Relaxed crystal structures

V6CoNi (Pm-3), relaxed in r2SCAN:
{"group": "Pm-3", "cell": {"a": 4.625}, "sites": [["V", "6f", 0.249, 0, 0.5], ["Co", "1a", 0, 0, 0], ["Ni", "1b", 0.5, 0.5, 0.5]]}

V6CoSi (Pm-3), relaxed in r2SCAN:
{"group": "Pm-3", "cell": {"a": 4.649}, "sites": [["V", "6f", 0.2468, 0, 0.5], ["Co", "1a", 0, 0, 0], ["Si", "1b", 0.5, 0.5, 0.5]]}

V6CoSi (Pm-3), no spin, relaxed in r2SCAN:
{"group": "Pm-3", "cell": {"a": 4.646}, "sites": [["V", "6f", 0.2466, 0, 0.5], ["Co", "1a", 0, 0, 0], ["Si", "1b", 0.5, 0.5, 0.5]]}

V6GeSi (Pm-3), relaxed in r2SCAN:
{"group": "Pm-3", "cell": {"a": 4.706}, "sites": [["V", "6f", 0.2561, 0, 0.5], ["Ge", "1a", 0, 0, 0], ["Si", "1b", 0.5, 0.5, 0.5]]}

V6GeSi (Pm-3), no spin, relaxed in r2SCAN:
{"group": "Pm-3", "cell": {"a": 4.706}, "sites": [["V", "6f", 0.2561, 0, 0.5], ["Ge", "1a", 0, 0, 0], ["Si", "1b", 0.5, 0.5, 0.5]]}

V6GeSi (Pm-3), relaxed in PBEsol:
{"group": "Pm-3", "cell": {"a": 4.676}, "sites": [["V", "6f", 0.2571, 0, 0.5], ["Ge", "1a", 0, 0, 0], ["Si", "1b", 0.5, 0.5, 0.5]]}

V6FeNi (Pm-3), relaxed in r2SCAN:
{"group": "Pm-3", "cell": {"a": 4.635}, "sites": [["V", "6f", 0.2485, 0, 0.5], ["Fe", "1a", 0, 0, 0], ["Ni", "1b", 0.5, 0.5, 0.5]]}

V6CoIr (Pm-3), relaxed in r2SCAN:
{"group": "Pm-3", "cell": {"a": 4.695}, "sites": [["V", "6f", 0.246, 0, 0.5], ["Co", "1a", 0, 0, 0], ["Ir", "1b", 0.5, 0.5, 0.5]]}
